Relaxed structures from a DFT study of F on O's site in amorphous InGaZnO4 of low density (4.75 g/cm³)

They can include metastable forms and reference structures, such as a clean host or a free molecule. Learned potentials proposed many of the starting structures, and made any amorphous part.

A periodic cell (1 F, 24 Ga, 24 In, 95 O and 24 Zn atoms, charge +1), relaxed in r2SCAN:
168
Lattice="13.7357 0 0 0 13.7357 0 0 0 13.7357" pbc="T T T"
Ga 13.618 8.858 0.011
Ga 9.716 1.86 0.067
O 13.082 3.238 0.07
O 4.659 4.986 0.081
O 7.897 1.252 0.221
Ga 9.319 5.067 0.193
O 9.238 9.596 0.205
Ga 13.155 11.726 0.184
O 6.61 7.472 0.317
O 9.118 12.451 0.266
Ga 6.285 5.688 0.525
Zn 2.74 9.452 0.513
O 10.185 3.518 0.79
O 6.402 11.895 0.78
Zn 5.188 8.48 0.88
O 11.979 12.936 0.857
Zn 8.317 8.086 1.026
O 1.043 11.613 0.991
In 4.286 1.895 1.111
In 1.371 3.279 1.06
O 1.877 5.407 1.101
O 9.15 6.392 1.446
O 1.045 8.936 1.4
O 0.628 0.965 1.535
Ga 11.978 3.802 1.487
In 8.33 10.994 1.536
Zn 2.059 13.284 1.517
O 4.025 13.523 1.454
In 0.098 6.226 1.714
O 11.734 5.615 1.75
O 9.892 1.039 1.948
O 4.197 9.705 1.884
Zn 7.886 0.876 2.186
Ga 10.759 13.22 2.252
O 2.813 2.694 2.412
O 6.41 5.413 2.357
O 0.065 4.117 2.466
O 7.734 9.287 2.533
Zn 5.487 12.347 2.56
Ga 10.321 6.096 2.845
O 5.363 2.653 2.874
O 8.154 2.725 2.856
In 0.915 10.548 2.877
O 9.801 11.772 2.866
O 11.656 2.781 3.017
Ga 6.768 3.805 3.148
O 6.676 13.681 3.232
Zn 3.755 3.959 3.334
Zn 0.094 0.204 3.356
Ga 9.871 2.729 3.461
O 13.663 7.057 3.521
O 12.715 10.181 3.504
O 1.518 12.597 3.455
O 12.013 13.176 3.649
Ga 4.083 9.668 3.718
O 10.501 7.628 3.819
Zn 12.321 8.37 3.865
O 9.766 4.692 3.966
In 5.934 6.599 4.035
Zn 8.715 8.673 4.026
O 4.639 11.42 4.021
Zn 5.582 1.095 4.243
In 13.278 3.263 4.237
O 4.214 5.395 4.314
O 2.293 9.946 4.342
In 11.13 11.178 4.357
O 4.629 8.13 4.549
O 7.846 7.011 4.644
O 10.008 1.624 4.946
O 6.846 4.533 4.907
In 3.018 12.385 4.938
O 3.808 0.573 4.956
O 13.579 1.363 4.994
Zn 11.584 0.488 5.213
Ga 8.587 5.36 5.269
Ga 0.022 6.537 5.291
O 9.807 9.744 5.354
Zn 3.43 6.694 5.454
O 13.514 4.719 5.609
O 1.635 7.209 5.794
O 12.532 7.805 5.846
O 5.727 1.943 6.045
In 10.547 7.899 6.209
Zn 1.878 9.669 6.223
O 11.144 12.071 6.199
Ga 3.86 1.524 6.514
Ga 6.646 3.454 6.454
O 9.52 6.195 6.64
O 8.499 3.734 6.682
O 2.518 11.488 6.719
Zn 0.356 0.932 6.849
In 9.798 2.141 6.913
O 11.518 0.863 7.18
Zn 10.043 10.708 7.156
O 2.369 0.617 7.391
Zn 13.199 4.11 7.445
O 3.679 6.283 7.399
O 3.48 2.945 7.56
O 13.612 12.914 7.649
O 11.243 3.621 7.659
Ga 11.794 12.851 7.818
In 1.78 6.934 7.892
O 1.408 8.997 7.88
O 6.148 4.23 8.01
O 10.149 8.98 7.995
O 0.078 2.38 8.238
O 0.006 5.8 8.172
In 9.77 4.991 8.274
In 1.772 12.47 8.39
In 4.147 4.684 8.564
O 10.421 11.88 8.692
O 9.574 1.68 8.968
In 2.108 2.172 9.014
In 11.776 2.024 9.11
O 10.964 6.276 9.459
O 2.286 4.28 9.563
Ga 6.8 3.863 9.72
Ga 12.805 6.244 9.663
O 8.518 4.493 9.836
In 10.85 8.383 9.759
O 12.912 8.115 9.938
In 0.998 9.105 9.894
O 11.837 13.717 9.891
O 1.613 0.204 10.043
O 1.932 7.225 10.01
O 1.531 11.094 10.024
O 6.82 2.052 10.29
Ga 10.316 12.631 10.336
Ga 8.602 1.524 10.496
O 5.244 4.52 10.459
O 11.62 3.334 10.647
Zn 13.544 0.058 10.715
Ga 1.636 5.564 10.723
O 3.543 1.982 10.779
O 13.562 5.355 11.115
O 8.843 13.5 11.093
Zn 5.302 1.165 11.223
Zn 9.95 4.128 11.18
O 10.736 11.471 11.734
O 0.37 1.713 11.847
Zn 13.062 3.571 11.839
O 10.75 8.424 11.786
Ga 2.227 1.262 11.932
O 8.974 2.582 12.013
In 1.813 11.753 11.951
O 5.75 13.191 11.964
In 4.107 3.765 12.054
O 2.618 5.216 12.177
F 0.818 9.505 12.208
O 13.64 12.672 12.394
O 10.286 5.508 12.463
Zn 11.574 6.815 12.619
O 2.738 13.439 12.739
Ga 10.572 9.937 12.787
O 11.119 1.056 12.908
O 3.334 10.752 12.935
In 7.54 13.144 12.937
O 5.368 2.272 13.015
Zn 7.198 2.832 12.965
Zn 10.665 12.935 13.014
O 2.696 2.486 13.356
In 4.535 12.334 13.449
O 7.577 4.626 13.51
In 13.073 1.018 13.626
O 13.13 7.151 13.617
Ga 3.137 6.091 13.716
O 3.588 7.802 13.702
O 12.274 10.116 13.704

A periodic cell (1 F, 24 Ga, 24 In, 95 O and 24 Zn atoms, charge +1), relaxed in HSE06:
168
Lattice="13.7357 0 0 0 13.7357 0 0 0 13.7357" pbc="T T T"
Ga 13.612 8.854 0.003
Ga 9.719 1.84 0.076
O 13.08 3.233 0.085
O 4.641 5.002 0.081
O 7.901 1.231 0.221
Ga 9.303 5.054 0.201
O 9.252 9.586 0.174
Ga 13.194 11.719 0.171
O 9.117 12.419 0.225
O 6.601 7.458 0.309
Ga 6.273 5.681 0.532
Zn 2.723 9.462 0.518
O 10.184 3.509 0.771
Zn 5.153 8.466 0.816
O 6.406 11.893 0.772
O 12.004 12.924 0.834
Zn 8.309 8.083 1.003
O 1.038 11.623 1.05
In 4.278 1.898 1.107
In 1.371 3.288 1.065
O 1.825 5.414 1.052
O 9.15 6.389 1.443
O 1.023 8.961 1.4
O 4.019 13.535 1.431
Ga 11.959 3.79 1.488
In 8.357 10.978 1.506
O 0.622 0.958 1.55
Zn 2.059 13.277 1.573
In 0.066 6.212 1.716
O 11.72 5.594 1.774
O 9.905 1.004 1.916
O 4.187 9.666 1.884
Zn 7.919 0.877 2.203
Ga 10.784 13.203 2.23
O 2.827 2.716 2.394
O 6.396 5.411 2.367
O 0.06 4.099 2.469
O 7.762 9.295 2.512
Zn 5.516 12.346 2.556
Ga 10.31 6.109 2.849
O 9.828 11.752 2.833
O 5.378 2.648 2.872
O 8.175 2.739 2.855
In 0.905 10.545 2.904
O 11.623 2.804 3.032
Ga 6.777 3.804 3.151
O 6.692 13.683 3.239
Zn 3.785 3.946 3.346
Zn 0.093 0.19 3.384
Ga 9.858 2.794 3.528
O 13.642 7.039 3.516
O 1.527 12.594 3.498
O 12.723 10.182 3.565
O 12.003 13.176 3.646
Ga 4.077 9.655 3.71
O 10.485 7.636 3.82
Zn 12.316 8.363 3.885
O 9.749 4.725 3.993
In 5.926 6.592 4.043
Zn 8.698 8.677 4.032
O 4.636 11.41 4.003
In 13.264 3.252 4.228
Zn 5.608 1.093 4.263
O 4.234 5.382 4.335
O 2.295 9.942 4.349
In 11.119 11.183 4.355
O 4.631 8.123 4.545
O 7.818 7.019 4.665
O 6.859 4.519 4.912
In 3.052 12.391 4.938
O 3.833 0.569 4.978
O 13.561 1.372 4.993
O 9.991 1.657 4.978
Zn 11.546 0.486 5.209
Ga 8.571 5.384 5.297
Ga 13.733 6.503 5.283
O 9.805 9.75 5.359
Zn 3.442 6.68 5.473
O 13.447 4.696 5.601
O 1.623 7.096 5.794
O 12.508 7.766 5.847
O 5.745 1.939 6.067
In 10.538 7.914 6.218
Zn 1.913 9.731 6.246
O 11.111 12.102 6.178
Ga 3.876 1.522 6.529
Ga 6.656 3.454 6.465
O 8.503 3.746 6.696
O 9.503 6.222 6.663
O 2.556 11.531 6.73
Zn 0.336 0.945 6.855
In 9.8 2.161 6.943
O 11.521 0.879 7.186
Zn 10.01 10.731 7.151
O 2.364 0.64 7.386
Zn 13.183 4.112 7.45
O 3.693 6.291 7.426
O 3.504 2.938 7.577
O 13.606 12.899 7.622
O 11.225 3.631 7.697
Ga 11.79 12.863 7.798
In 1.783 6.917 7.877
O 1.429 8.975 7.855
O 6.151 4.231 8.015
O 10.159 8.999 7.994
O 0.016 5.792 8.181
O 0.07 2.384 8.251
In 9.773 5.019 8.287
In 1.765 12.501 8.379
In 4.157 4.685 8.567
O 10.424 11.901 8.677
O 9.573 1.667 8.973
In 2.107 2.179 9.006
In 11.771 2.024 9.123
O 2.294 4.279 9.542
O 10.984 6.295 9.453
Ga 6.805 3.868 9.72
Ga 12.824 6.262 9.662
In 10.871 8.391 9.739
O 8.524 4.493 9.831
O 12.927 8.135 9.908
In 1.019 9.102 9.862
O 11.845 13.726 9.891
O 1.599 0.216 10.01
O 1.922 7.222 9.989
O 1.571 11.081 9.989
O 6.818 2.056 10.284
Ga 10.32 12.643 10.321
Ga 8.592 1.516 10.493
O 5.248 4.516 10.459
Zn 13.547 0.048 10.739
O 11.617 3.316 10.665
Ga 1.646 5.557 10.7
O 3.53 1.998 10.783
O 13.578 5.35 11.099
O 8.843 13.495 11.08
Zn 5.293 1.165 11.217
Zn 9.945 4.114 11.195
O 10.75 11.483 11.713
Zn 13.06 3.575 11.847
O 10.754 8.45 11.753
Ga 2.231 1.275 11.944
O 0.374 1.688 11.878
In 1.863 11.755 11.897
O 8.966 2.563 12.012
O 5.765 13.195 11.965
In 4.117 3.77 12.054
O 2.634 5.212 12.149
F 0.827 9.472 12.205
O 13.701 12.624 12.377
O 10.255 5.512 12.471
Zn 11.514 6.848 12.636
O 2.792 13.434 12.656
Ga 10.582 9.955 12.764
O 11.133 1.053 12.921
O 3.336 10.772 12.946
In 7.546 13.138 12.93
O 5.357 2.28 13.022
Zn 7.2 2.813 12.981
Zn 10.678 12.932 13.011
O 2.688 2.489 13.366
In 4.544 12.347 13.44
O 7.562 4.608 13.539
In 13.075 1.027 13.65
Ga 3.112 6.091 13.692
O 13.071 7.163 13.65
O 3.545 7.804 13.668
O 12.286 10.127 13.682

A periodic cell (1 F, 24 Ga, 24 In, 95 O and 24 Zn atoms, charge -1), relaxed in r2SCAN:
168
Lattice="13.7357 0 0 0 13.7357 0 0 0 13.7357" pbc="T T T"
Ga 9.33 5.168 0.046
Ga 9.666 1.908 0.105
O 7.831 1.354 0.217
O 9.422 9.649 0.226
Ga 13.207 11.743 0.186
O 6.532 7.764 0.276
O 9.061 12.562 0.284
Ga 6.238 5.948 0.386
O 10.147 3.615 0.73
In 1.302 2.992 0.886
Zn 8.357 8.151 0.875
O 6.362 11.515 0.934
O 11.886 12.814 0.939
Zn 5.785 9.501 0.998
Zn 2.033 13.323 0.955
In 4.336 1.937 1.089
Zn 3.047 8.893 1.078
O 0.996 11.669 1.143
O 9.197 6.482 1.319
O 0.592 0.948 1.41
Ga 11.952 3.901 1.353
O 4.057 13.54 1.381
O 1.149 8.947 1.544
In 8.446 11.058 1.539
O 2.305 5.971 1.583
O 11.818 5.71 1.688
In 0.249 6.312 1.77
O 9.851 1.14 1.985
Zn 7.779 1.069 2.221
O 2.914 3.084 2.166
O 6.199 5.501 2.216
O 0.223 4.184 2.269
Ga 10.734 13.315 2.294
O 4.531 8.701 2.386
O 7.687 9.341 2.408
Zn 5.465 12.41 2.532
O 5.498 2.518 2.744
Ga 10.362 6.186 2.725
O 8.128 2.933 2.776
Zn 3.298 4.777 2.837
O 11.657 2.987 2.949
In 0.863 10.604 2.975
O 9.761 11.874 2.954
Ga 6.617 3.918 3.088
O 6.686 13.681 3.249
Zn 0.12 0.18 3.252
Ga 9.843 2.9 3.414
O 12.646 10.151 3.507
O 13.607 7.003 3.616
In 5.642 7.063 3.607
O 11.987 13.255 3.695
O 10.448 7.675 3.777
O 4.453 11.39 3.839
O 1.32 12.531 3.752
O 9.714 4.854 3.872
Zn 12.296 8.354 3.933
Zn 8.662 8.754 3.95
Ga 4.038 9.594 3.987
In 13.355 3.405 4.074
Zn 5.528 1.144 4.201
O 4.152 5.683 4.186
O 7.61 7.149 4.335
O 2.22 9.821 4.394
In 11.123 11.216 4.384
O 3.767 0.609 4.917
O 13.635 1.505 4.861
O 10.064 1.811 4.898
O 6.862 4.49 4.89
Ga 8.382 5.599 4.975
In 2.976 12.433 4.966
Zn 11.701 0.781 5.107
O 4.693 8.298 5.09
O 9.706 9.72 5.337
Ga 0.034 6.556 5.397
O 13.516 4.719 5.586
Zn 3.554 6.725 5.676
O 1.651 7.179 5.938
O 12.434 7.736 5.921
O 5.638 1.986 6.035
In 10.423 7.861 6.185
Zn 1.964 9.611 6.301
O 11.325 11.708 6.319
Ga 3.808 1.568 6.496
Ga 6.63 3.458 6.455
O 9.261 6.182 6.5
Zn 0.43 0.958 6.702
O 2.651 11.436 6.741
In 9.794 2.033 6.941
O 8.415 3.507 6.899
O 11.466 0.755 7.077
Zn 10.02 10.603 7.221
O 2.373 0.589 7.325
Zn 13.126 4.041 7.376
O 13.639 12.973 7.43
O 3.34 2.952 7.601
O 11.215 3.556 7.643
O 3.67 6.248 7.577
Ga 11.836 12.771 7.771
O 6.076 4.21 8.022
In 1.789 6.931 8.048
O 9.972 8.863 8.019
O 1.627 9 8.02
In 9.647 4.907 8.11
O 0.07 2.34 8.164
O 0.084 5.653 8.203
In 1.712 12.426 8.305
In 4.093 4.599 8.664
O 10.333 11.886 8.661
O 9.688 1.545 9.024
In 11.87 1.864 9.115
In 2.032 2.093 9.063
O 10.902 6.202 9.274
Ga 12.735 6.199 9.537
Ga 6.787 3.821 9.707
O 12.854 8.072 9.712
O 8.505 4.479 9.805
In 10.778 8.284 9.754
O 0.723 11.254 9.76
O 11.972 13.531 9.806
O 2.318 4.207 9.893
In 0.853 9.217 9.917
O 1.575 0.17 10
O 6.858 1.999 10.24
O 1.824 7.203 10.183
Ga 10.357 12.611 10.318
Ga 8.656 1.544 10.511
O 5.207 4.416 10.497
O 11.659 3.244 10.595
Zn 13.714 12.837 10.625
O 3.549 1.817 10.752
Ga 1.498 5.555 10.909
Zn 10.019 4.131 11.088
O 8.873 13.503 11.098
O 13.359 5.451 11.155
Zn 5.344 1.201 11.253
Zn 13.14 3.506 11.732
In 3.701 9.192 11.706
O 10.707 11.412 11.725
Ga 2.187 0.936 11.792
O 0.495 1.826 11.835
O 10.921 8.322 11.785
O 8.951 2.659 12.003
In 3.883 3.675 11.991
O 5.745 13.198 12.05
F 0.973 9.479 12.138
O 10.43 5.514 12.377
O 2.173 4.944 12.514
Zn 11.924 6.651 12.517
O 13.306 12.854 12.484
Ga 10.771 9.853 12.772
O 2.613 13.169 12.772
O 10.987 1.023 12.941
Zn 7.182 3.008 12.948
In 7.586 13.254 12.87
O 5.378 2.399 12.956
Zn 10.707 12.848 13.049
O 2.985 7.837 13.189
O 2.744 2.225 13.31
In 13.002 0.999 13.385
O 7.555 4.851 13.39
In 4.426 12.263 13.388
O 4.661 5.239 13.48
O 13.405 7.144 13.619
O 12.48 10.054 13.637
O 13.022 3.223 13.731
Ga 3.057 6.113 13.662
Ga 0.188 8.872 13.721
O 4.123 10.238 13.671

A periodic cell (1 F, 24 Ga, 24 In, 95 O and 24 Zn atoms, charge -1), relaxed in HSE06:
168
Lattice="13.7357 0 0 0 13.7357 0 0 0 13.7357" pbc="T T T"
O 13.031 3.217 0.027
Ga 9.331 5.151 0.045
Ga 9.67 1.875 0.121
O 7.837 1.332 0.216
O 9.444 9.643 0.208
Ga 13.219 11.741 0.184
O 9.041 12.526 0.241
O 6.547 7.758 0.254
Ga 6.253 5.948 0.399
O 10.138 3.591 0.713
Zn 8.376 8.142 0.848
O 11.876 12.769 0.932
Zn 2.034 13.327 0.941
In 1.294 2.954 0.966
Zn 3.072 8.96 1.03
Zn 5.809 9.502 1.001
O 6.378 11.502 0.962
In 4.325 1.937 1.112
O 0.987 11.69 1.169
O 9.21 6.47 1.308
O 0.571 0.929 1.41
Ga 11.919 3.858 1.367
O 4.068 13.541 1.369
O 2.223 5.831 1.495
O 1.186 8.996 1.517
In 8.46 11.039 1.514
O 11.801 5.66 1.716
In 0.203 6.242 1.771
O 9.847 1.09 1.964
Zn 7.808 1.058 2.238
O 2.896 3.01 2.246
O 6.254 5.521 2.232
O 0.198 4.132 2.324
Ga 10.737 13.284 2.282
O 4.535 8.72 2.379
O 7.714 9.329 2.385
Zn 5.491 12.406 2.542
O 5.507 2.541 2.738
Ga 10.347 6.181 2.729
O 8.137 2.927 2.802
Zn 3.262 4.75 2.824
O 9.769 11.839 2.933
O 11.605 2.982 2.975
In 0.868 10.603 2.982
Ga 6.63 3.928 3.098
Zn 0.114 0.153 3.273
O 6.684 13.697 3.263
Ga 9.817 2.946 3.496
O 12.665 10.151 3.545
O 13.607 7.002 3.588
In 5.636 7.068 3.602
O 11.973 13.241 3.688
O 10.438 7.674 3.762
O 1.328 12.516 3.779
O 9.685 4.88 3.903
Zn 12.287 8.344 3.923
Zn 8.657 8.75 3.948
O 4.463 11.389 3.854
Ga 4.042 9.595 3.983
In 13.301 3.365 4.104
O 4.144 5.693 4.132
Zn 5.538 1.167 4.211
O 7.582 7.168 4.368
O 2.229 9.832 4.402
In 11.119 11.205 4.375
O 3.784 0.606 4.938
O 13.599 1.48 4.868
O 10.044 1.82 4.94
O 6.866 4.489 4.907
Ga 8.357 5.63 5.007
In 2.999 12.442 4.957
Zn 11.656 0.74 5.116
O 4.689 8.291 5.074
O 9.718 9.712 5.335
Ga 0.005 6.524 5.369
O 13.427 4.702 5.579
Zn 3.555 6.702 5.655
O 1.638 7.058 5.906
O 12.414 7.712 5.895
O 5.652 1.984 6.053
In 10.423 7.873 6.198
Zn 1.986 9.703 6.315
O 11.218 11.81 6.279
Ga 3.818 1.563 6.506
Ga 6.637 3.456 6.472
O 9.255 6.206 6.521
Zn 0.391 0.955 6.723
O 2.683 11.498 6.757
O 8.418 3.515 6.921
In 9.804 2.056 6.977
O 11.48 0.782 7.1
Zn 9.981 10.637 7.204
O 2.35 0.616 7.327
Zn 13.105 4.055 7.397
O 13.625 12.941 7.432
O 3.376 2.938 7.613
O 3.678 6.253 7.57
O 11.193 3.574 7.687
Ga 11.82 12.785 7.765
O 6.075 4.218 8.029
In 1.783 6.921 7.996
O 9.984 8.893 8.014
O 1.58 8.983 7.964
In 9.637 4.931 8.126
O 0.052 2.345 8.174
O 0.057 5.684 8.188
In 1.717 12.471 8.309
In 4.093 4.607 8.652
O 10.355 11.884 8.668
O 9.691 1.536 9.033
In 2.024 2.122 9.048
In 11.87 1.867 9.141
O 10.902 6.232 9.268
Ga 12.737 6.239 9.531
Ga 6.78 3.833 9.711
O 12.843 8.108 9.704
In 10.774 8.301 9.741
O 2.264 4.229 9.764
O 8.502 4.483 9.81
O 0.804 11.258 9.769
O 11.979 13.539 9.817
In 0.86 9.219 9.876
O 1.585 0.208 9.995
O 1.811 7.22 10.114
O 6.851 2.008 10.237
Ga 10.369 12.617 10.318
Ga 8.643 1.54 10.504
O 5.195 4.424 10.495
O 11.666 3.227 10.625
Zn 0.003 12.834 10.628
O 3.54 1.867 10.777
Ga 1.512 5.563 10.825
Zn 10.017 4.112 11.103
O 13.379 5.471 11.134
O 8.87 13.498 11.081
Zn 5.333 1.206 11.252
In 3.849 9.122 11.674
O 10.726 11.418 11.716
Ga 2.189 0.982 11.8
Zn 13.146 3.536 11.755
O 10.91 8.335 11.762
O 0.501 1.846 11.851
O 8.946 2.635 11.999
In 3.933 3.685 12.032
O 5.753 13.197 12.047
F 0.959 9.4 12.11
O 2.265 4.99 12.39
O 10.43 5.506 12.385
Zn 11.905 6.675 12.512
O 13.341 12.862 12.494
Ga 10.789 9.86 12.758
O 2.639 13.218 12.77
In 7.594 13.259 12.844
O 11.001 1.011 12.956
O 5.38 2.384 12.98
Zn 7.192 2.99 12.972
Zn 10.706 12.839 13.058
O 3.064 7.835 13.196
In 13.013 1.004 13.367
O 2.738 2.281 13.351
O 7.556 4.839 13.4
In 4.432 12.282 13.38
O 4.668 5.224 13.54
Ga 3.058 6.11 13.635
O 12.5 10.055 13.617
O 4.166 10.263 13.623
O 13.365 7.148 13.666
Ga 0.195 8.861 13.722

A periodic cell (24 Ga, 24 In, 96 O and 24 Zn atoms), relaxed in r2SCAN:
168
Lattice="13.7357 0 0 0 13.7357 0 0 0 13.7357" pbc="T T T"
O 12.986 3.21 0.001
Ga 9.675 1.975 0.088
Ga 9.319 5.204 0.095
O 7.854 1.404 0.178
Ga 3.105 5.87 0.192
O 9.335 9.672 0.227
Ga 13.175 11.745 0.198
O 6.484 7.708 0.311
O 8.873 12.553 0.295
Ga 6.215 5.902 0.438
Zn 5.414 9.327 0.644
In 1.298 3.018 0.791
O 10.155 3.655 0.769
O 6.039 11.29 0.899
O 11.847 12.825 0.949
Zn 2.041 13.284 0.881
Zn 8.276 8.181 0.957
In 4.354 1.912 1.064
O 0.969 11.653 1.158
O 4.042 13.499 1.275
O 0.627 0.962 1.398
Ga 11.972 3.938 1.381
O 9.169 6.513 1.37
O 1 8.883 1.595
In 8.291 11.05 1.551
O 11.799 5.752 1.748
In 0.173 6.383 1.83
Zn 2.773 8.154 1.759
O 2.333 6.152 1.855
O 9.852 1.174 1.98
O 2.977 3.296 1.959
Zn 7.774 1.051 2.178
O 0.229 4.232 2.231
O 6.093 5.488 2.277
Ga 10.717 13.34 2.331
O 4.487 8.7 2.429
O 7.734 9.339 2.511
Zn 5.344 12.375 2.461
O 5.421 2.513 2.791
O 8.088 2.916 2.771
Ga 10.321 6.199 2.781
O 9.723 11.889 2.921
O 11.668 3.051 2.989
Zn 3.352 4.748 3.022
In 0.841 10.621 3.006
Ga 6.583 3.894 3.113
O 6.621 13.648 3.125
Zn 0.132 0.229 3.243
Ga 9.827 2.895 3.379
O 12.63 10.169 3.571
In 5.657 7.079 3.7
O 13.716 7.054 3.726
O 11.995 13.292 3.693
O 1.291 12.554 3.779
O 9.679 4.84 3.892
O 10.494 7.658 3.861
O 4.433 11.434 3.904
Zn 12.333 8.366 3.995
Zn 8.692 8.759 4.025
Ga 4.042 9.645 4.035
In 13.364 3.537 4.099
Zn 5.519 1.083 4.194
O 4.092 5.77 4.34
O 7.63 7.138 4.381
O 2.206 9.807 4.406
In 11.073 11.239 4.379
O 13.639 1.61 4.836
O 10.042 1.799 4.858
O 6.817 4.508 4.9
O 3.763 0.598 4.951
Ga 8.377 5.572 5.035
In 2.923 12.433 5.012
Zn 11.719 0.821 5.101
O 4.713 8.358 5.151
O 9.737 9.728 5.389
Ga 0.144 6.686 5.524
O 13.714 4.824 5.637
Zn 3.56 6.853 5.835
O 5.639 1.99 6.036
O 12.483 7.793 6.016
O 1.672 7.484 6.198
In 10.457 7.874 6.217
O 11.207 11.846 6.292
Zn 1.93 9.552 6.437
Ga 3.821 1.591 6.515
Ga 6.615 3.473 6.463
O 9.281 6.213 6.531
Zn 0.44 1.074 6.665
O 8.423 3.595 6.839
O 2.528 11.395 6.773
In 9.807 2.12 6.877
O 11.469 0.855 7.077
O 2.368 0.621 7.321
Zn 10.063 10.631 7.262
O 13.601 13.083 7.32
Zn 13.24 4.142 7.401
O 11.291 3.656 7.565
O 3.355 2.981 7.652
O 3.64 6.313 7.724
Ga 11.823 12.851 7.745
O 6.075 4.233 8.032
In 9.679 4.924 8.116
O 10.037 8.882 8.057
O 0.122 2.422 8.181
In 1.596 12.484 8.277
O 0.252 5.703 8.362
In 1.86 7.099 8.362
O 1.736 9.146 8.421
In 4.11 4.62 8.733
O 10.438 11.902 8.712
O 9.691 1.748 8.977
In 11.868 1.988 9.065
In 2.06 2.079 9.082
O 10.947 6.16 9.344
Ga 12.768 6.115 9.643
O 0.317 11.458 9.618
Ga 6.814 3.869 9.713
O 8.517 4.557 9.805
O 12.877 8.003 9.772
In 10.778 8.234 9.79
O 11.93 13.704 9.829
O 1.559 0.174 9.987
In 0.491 9.515 10.042
O 2.441 4.215 10.137
O 6.892 2.045 10.232
Ga 10.411 12.668 10.351
Ga 8.702 1.642 10.479
O 11.707 3.404 10.536
O 5.248 4.429 10.54
O 2.287 7.184 10.601
O 3.557 1.761 10.724
Zn 13.622 13.043 10.657
O 8.906 13.594 11.036
Zn 10.04 4.231 11.091
Zn 5.368 1.197 11.181
O 13.476 5.45 11.237
Ga 1.594 5.541 11.154
Zn 13.152 3.483 11.743
Ga 2.198 0.885 11.799
O 10.925 8.374 11.809
O 10.67 11.48 11.784
O 0.493 1.799 11.861
O 5.768 13.19 11.941
O 8.989 2.738 11.989
In 3.882 3.607 11.977
In 3.04 8.73 11.954
O 1.086 9.443 12.087
O 10.415 5.578 12.428
O 13.345 12.877 12.525
Zn 11.867 6.736 12.644
O 2.617 13.061 12.695
In 7.6 13.374 12.735
O 2.077 4.819 12.813
Ga 10.709 9.895 12.809
O 4.33 10.1 12.788
O 10.957 1.017 12.947
O 5.398 2.347 12.921
Zn 7.175 3.038 12.915
In 4.453 12.158 13.218
Zn 10.586 12.858 13.157
O 2.76 2.119 13.289
In 12.97 0.989 13.433
O 7.555 4.847 13.445
O 4.685 5.075 13.528
O 13.41 7.163 13.645
O 3.269 7.648 13.624
Ga 0.202 8.923 13.646
O 12.446 10.067 13.63
